Relaxed surfaces of Rh5Pd3Sn2 (R-3m)

Miller indices refer to the conventional cell with roughly a = 5.5 Å, c = 34.0 Å. A slab's termination, or an adsorbate's site, needn't be the most stable one. Unless it was free, the lattice is the bulk crystal's, which may come from another functional.

A (0001) slab (6 Pd, 10 Rh and 4 Sn atoms), relaxed in RPBE:
20
Lattice="5.6383 0 0 -2.8191 4.8829 0 0 0 23.5225" pbc="T T F"
Sn 0 0 7.191
Pd -1.402 2.446 7.214
Pd 1.402 2.446 7.214
Pd 0 4.874 7.214
Sn 2.819 1.628 9.493
Rh 0 1.642 9.574
Rh -1.398 4.062 9.574
Rh 1.398 4.062 9.574
Rh 1.41 0.814 11.761
Rh 4.229 0.814 11.761
Rh 0 3.255 11.761
Rh 2.819 3.255 11.761
Rh -1.398 2.448 13.949
Rh 1.398 2.448 13.949
Rh 0 4.869 13.949
Sn 0 0 14.029
Pd 0 1.637 16.309
Sn 2.819 1.628 16.332
Pd -1.402 4.065 16.309
Pd 1.402 4.065 16.309

A (0001) slab with CO added as an adsorbate (1 C, 1 O, 6 Pd, 10 Rh and 4 Sn atoms), relaxed in RPBE with the first 12 atoms held:
22
Lattice="5.6383 0 0 -2.8191 4.8829 0 0 0 23.5225" pbc="T T F"
Sn 0 0 5.941
Pd -1.402 2.446 5.964
Pd 1.402 2.446 5.964
Pd 0 4.874 5.964
Sn 2.819 1.628 8.243
Rh 0 1.642 8.324
Rh -1.398 4.062 8.324
Rh 1.398 4.062 8.324
Rh 1.41 0.814 10.511
Rh 4.229 0.814 10.511
Rh 0 3.255 10.511
Rh 2.819 3.255 10.511
Rh -1.389 2.453 12.709
Rh 1.389 2.454 12.709
Rh 0 4.859 12.71
Sn 0 0 12.82
Sn 2.819 1.628 14.976
Pd -0.001 1.642 15.27
Pd -1.4 4.065 15.271
Pd 1.399 4.064 15.276
C 0.001 3.256 16.626
O -0.003 3.254 17.809

A (0001) slab with CO added as an adsorbate (1 C, 1 O, 6 Pd, 10 Rh and 4 Sn atoms), relaxed in RPBE with the first 12 atoms held:
22
Lattice="5.6383 0 0 -2.8191 4.8829 0 0 0 23.5225" pbc="T T F"
Sn 0 0 5.941
Pd -1.402 2.446 5.964
Pd 1.402 2.446 5.964
Pd 0 4.874 5.964
Sn 2.819 1.628 8.243
Rh 0 1.642 8.324
Rh -1.398 4.062 8.324
Rh 1.398 4.062 8.324
Rh 1.41 0.814 10.511
Rh 4.229 0.814 10.511
Rh 0 3.255 10.511
Rh 2.819 3.255 10.511
Rh -1.387 2.456 12.715
Rh 1.382 2.457 12.715
Rh -0.002 4.855 12.715
Sn 5.637 0 12.801
Sn 2.814 1.63 14.977
Pd -0.006 1.621 15.215
Pd -1.423 4.076 15.218
Pd 1.412 4.077 15.215
C 5.632 0.003 16.62
O 5.634 0.002 17.799
